Relaxed point defects in ScAsS (Pnma)

Each is one defect in a periodic cell, named by the atoms that it adds and removes. Nearby atoms may have rearranged, and its site needn't be the most stable one. Unless it was free, the lattice is the bulk crystal's, which may come from another functional.

One As vacancy (As31S32Sc32), relaxed in r2SCAN+rVV10:
95
Lattice="0 7.3251 -7.3387 0 0 -14.6774 -16.091 14.6503 -14.6774" pbc="T T T"
Sc -13.764 19.213 -30.288
As -16.088 21.063 -30.245
As -16.079 19.202 -28.511
S -13.095 13.776 -28.448
S -13.095 17.355 -28.448
As -8.057 13.734 -26.664
Sc -5.697 11.899 -26.563
S -11.059 15.566 -26.609
Sc -13.763 19.225 -26.628
Sc -13.7 15.566 -26.544
S -13.062 13.725 -24.774
Sc -10.39 13.729 -24.797
As -16.074 15.566 -24.838
S -13.062 17.407 -24.774
S -5.011 10.069 -24.734
As -8.034 11.903 -24.703
As -8.059 10.072 -22.994
As -8.054 13.735 -22.994
S -11.072 15.566 -22.954
Sc -5.688 8.241 -22.893
S -3.01 8.241 -22.876
S -11.081 11.893 -22.95
Sc -5.697 11.907 -22.898
Sc -13.746 15.566 -22.946
As -16.088 17.394 -22.906
Sc -13.764 19.244 -22.95
As -16.079 19.255 -21.172
S -5.028 6.398 -21.073
Sc -10.408 10.068 -21.133
S -5.028 10.083 -21.073
S -13.069 13.727 -21.119
Sc -10.398 13.731 -21.133
As -16.086 15.566 -21.142
S -13.069 17.405 -21.119
As -8.035 8.241 -21.033
As -8.038 11.903 -21.034
As -0.004 6.452 -19.291
S -2.982 8.241 -19.286
As -8.057 10.072 -19.325
S -11.081 11.897 -19.29
As -8.058 13.735 -19.324
Sc -13.746 15.566 -19.297
S -11.075 15.566 -19.29
Sc -13.763 19.232 -19.29
S -3.026 4.566 -19.239
Sc -5.68 8.241 -19.232
Sc -5.697 11.907 -19.224
As 0 4.567 -17.455
Sc -10.39 10.077 -17.459
S -13.07 13.731 -17.456
Sc -10.397 13.734 -17.465
As -16.084 15.566 -17.486
S -13.07 17.401 -17.456
Sc -2.329 2.74 -17.392
S -5.008 6.414 -17.414
Sc -2.327 6.409 -17.416
As -8.026 8.241 -17.365
S -5.008 10.067 -17.414
As -8.034 11.904 -17.365
As -8.054 10.072 -15.655
As -8.059 13.735 -15.655
Sc -13.743 15.566 -15.67
S -3.025 4.59 -15.579
Sc -5.689 8.241 -15.561
S -3.017 8.241 -15.583
S -11.081 11.913 -15.611
Sc -5.697 11.9 -15.559
S -11.071 15.566 -15.626
As -0.01 2.603 -15.41
Sc -10.398 10.075 -13.794
Sc -10.408 13.739 -13.794
Sc -2.373 2.814 -13.739
S -5.016 6.413 -13.734
Sc -2.342 6.421 -13.735
As -8.034 8.241 -13.695
S -5.016 10.068 -13.734
As -8.038 11.903 -13.695
As -0.004 2.705 -11.952
As -8.058 10.072 -11.986
S -11.081 11.91 -11.952
S -3.026 4.591 -11.9
As -0.009 6.412 -11.888
Sc -5.694 8.241 -11.884
S -3.023 8.241 -11.897
Sc -2.327 2.747 -10.078
As 0 4.589 -10.117
S -5.011 6.413 -10.057
Sc -2.329 6.417 -10.053
Sc -10.397 10.072 -10.126
As -8.032 8.241 -10.026
S -3.025 4.567 -8.241
As -0.01 6.554 -8.071
Sc -2.342 2.735 -6.396
Sc -2.373 6.343 -6.401
As -0.009 2.745 -4.55
